Relaxed structures from a DFT study of gaseous CuCl(C2H4); name: chloro(ethylene)copper

They can include metastable forms and fragments. An ion may have rearranged or come apart. Learned potentials proposed many of the starting structures.

The neutral form of CuCl(C2H4) (2 C, 1 Cl, 1 Cu and 4 H atoms, singlet), relaxed in ωB97X-D3(BJ):
8
pbc="F F F"
Cu 0.665 -0.626 0.84
Cl 1.787 -1.683 2.26
C -0.305 -0.158 -0.918
C -0.45 0.869 -0.037
H -1.065 -0.928 -1.015
H 0.48 -0.15 -1.668
H -1.331 0.953 0.591
H 0.219 1.725 -0.054

The cation of CuCl(C2H4) (2 C, 1 Cl, 1 Cu and 4 H atoms, charge +1, doublet), relaxed in ωB97X-D3(BJ):
8
pbc="F F F"
Cu -0.694 -0.939 0.653
Cl -1.387 -2.29 2.058
C 0.72 0.028 -0.699
C -0.067 0.989 -0.159
H 0.477 -0.426 -1.658
H 1.681 -0.23 -0.259
H 0.236 1.534 0.732
H -0.966 1.333 -0.667

The anion of CuCl(C2H4) (2 C, 1 Cl, 1 Cu and 4 H atoms, charge -1, doublet), relaxed in ωB97X-D3(BJ):
8
pbc="F F F"
Cu 0.854 -0.481 1.046
Cl 1.359 -1.852 2.66
C -0.946 -0.01 -0.659
C 0.302 0.702 -0.431
H -1.817 0.182 -0.039
H -0.966 -0.924 -1.244
H 0.192 1.732 -0.079
H 1.022 0.651 -1.253
